Relaxed structures from a DFT study of perovskite SrTiO3 with 1 Hf for Ti in 4 formula units; (001) film at 0% biaxial strain

They can include metastable forms, forms that only their symmetry keeps from distorting, and reference structures, such as a clean host or a free molecule. Many lattices were held, and may come from another functional. Learned potentials proposed many of the starting structures, and made any amorphous part.

A crystal, started in the perovskite structure (1 Hf, 12 O, 4 Sr and 3 Ti atoms), relaxed in PBEsol while clamped as a (001) film:
20
Lattice="3.9417 3.9417 0 3.9417 -3.9417 0 -0.0142 -0.0145 -7.9226" pbc="T T T"
O 5.829 -1.826 -7.904
O 1.66 0.065 -6.059
O 3.909 1.641 -6.036
Ti 2.01 1.997 -6.04
Hf 2.008 -1.949 -5.946
O 4.027 -1.645 -5.799
O 6.257 -0.052 -5.775
O 1.857 -1.837 -3.886
Sr 0.096 0.077 -3.931
Sr 4.029 0.063 -3.931
O 2.102 1.822 -3.907
O 3.963 -2.021 -2.069
O 5.886 -0.007 -2.102
Ti 2.074 2.045 -2.065
Ti 2.069 -1.889 -1.984
O 2.053 -0.002 -1.823
O 3.96 2.029 -1.849
Sr 0.043 0.041 -0.098
Sr 4.011 0.036 -0.096
O 6.053 1.824 -0.055

A crystal, started in the perovskite structure (1 Hf, 12 O, 4 Sr and 3 Ti atoms), relaxed in r2SCAN+rVV10 while clamped as a (001) film:
20
Lattice="3.9456 3.9456 0 3.9456 -3.9456 0 -0.0119 -0.0122 -7.9374" pbc="T T T"
O 5.869 -1.864 -7.922
Hf 2.012 -1.952 -5.955
O 1.673 0.069 -6.035
O 3.92 1.653 -6.017
Ti 2.013 1.997 -6.044
O 4.035 -1.637 -5.852
O 6.274 -0.046 -5.833
O 1.905 -1.87 -3.896
Sr 0.082 0.057 -3.93
Sr 4.017 0.052 -3.931
O 2.078 1.872 -3.917
O 5.881 -0.003 -2.07
Ti 2.066 2.041 -2.063
O 3.97 -2.032 -2.045
Ti 2.065 -1.9 -1.986
O 2.07 0.001 -1.869
O 3.966 2.047 -1.891
O 2.085 -2.074 -0.056
Sr 0.045 0.038 -0.089
Sr 4.01 0.033 -0.088

A crystal, started in the perovskite structure (1 Hf, 12 O, 4 Sr and 3 Ti atoms), relaxed in LDA while clamped as a (001) film:
20
Lattice="3.9029 3.9029 0 3.9029 -3.9029 0 -0.0269 -0.0197 -7.8517" pbc="T T T"
O 5.804 -1.797 -7.844
O 1.606 0.065 -6.02
Ti 1.98 1.971 -5.97
Hf 1.978 -1.935 -5.892
O 3.863 1.592 -5.949
O 3.983 -1.589 -5.794
O 6.222 -0.054 -5.717
O 1.881 -1.796 -3.853
Sr 3.968 0.047 -3.885
Sr 0.082 0.056 -3.876
O 2.042 1.796 -3.884
O 5.818 0.002 -2.099
O 3.933 -2.013 -2.018
Ti 2.026 -1.888 -1.963
Ti 2.028 2.008 -2.034
O 3.93 2.028 -1.875
O 2.05 0.006 -1.798
Sr 3.932 -3.87 -0.098
Sr 3.965 0.032 -0.089
O 5.963 1.792 -0.058
